Relaxed point defects in GdV3O6 (C2/m)

Each is one defect in a periodic cell, named by the atoms that it adds and removes. Nearby atoms may have rearranged, and its site needn't be the most stable one. Unless it was free, the lattice is the bulk crystal's, which may come from another functional.

One interstitial He atom (Gd6HeO36V18), relaxed in r2SCAN with the lattice free:
61
Lattice="6.6857 0.0002 -5.4699 0.0003 8.6557 -0.0001 1.9131 0 10.9566" pbc="T T T"
O 5.055 2.891 -3.873
O 5.056 5.726 -3.873
O 5.064 8.639 -3.78
V 5.879 1.519 -2.734
V 5.881 4.312 -2.737
V 5.878 7.103 -2.737
O 4.147 4.31 -1.688
O 6.684 8.632 -1.701
O 4.159 1.399 -1.59
O 6.699 2.907 -1.604
O 6.704 5.732 -1.593
O 4.156 7.219 -1.593
He 7.633 1.372 0.014
Gd 2.545 4.306 0.008
Gd 7.634 4.333 0.013
Gd 5.077 8.626 0.01
O 0.921 1.403 1.601
O 6.001 1.389 1.638
O 3.474 2.889 1.608
O 3.47 5.726 1.607
O 0.922 7.22 1.601
O 6.017 7.216 1.61
O 0.934 4.31 1.695
O 6.03 4.308 1.706
O 3.482 8.633 1.698
V 4.29 1.514 2.749
V 1.745 2.776 2.739
V 4.291 4.309 2.748
V 1.743 5.846 2.741
V 4.291 7.098 2.748
V 1.745 8.632 2.737
V 6.836 2.776 2.757
V 6.838 5.846 2.755
V 6.837 8.632 2.76
O 2.552 4.308 3.79
O 7.647 4.31 3.801
O 5.099 8.632 3.799
O 2.58 1.39 3.859
O 7.661 1.403 3.896
O 5.107 2.89 3.889
O 5.111 5.726 3.889
O 2.565 7.217 3.886
O 7.659 7.22 3.895
Gd 6.038 4.306 5.489
Gd 3.504 8.625 5.487
Gd 8.59 8.645 5.492
O 4.423 1.398 7.087
O 1.882 2.906 7.101
O 1.878 5.732 7.09
O 4.425 7.219 7.09
O 4.434 4.31 7.184
O 1.898 8.631 7.198
V 2.702 1.519 8.231
V 5.248 2.773 8.227
V 2.701 4.312 8.233
V 5.247 5.842 8.226
V 2.704 7.103 8.233
V 5.247 8.641 8.227
O 3.517 8.639 9.277
O 3.526 2.891 9.37
O 3.526 5.726 9.369
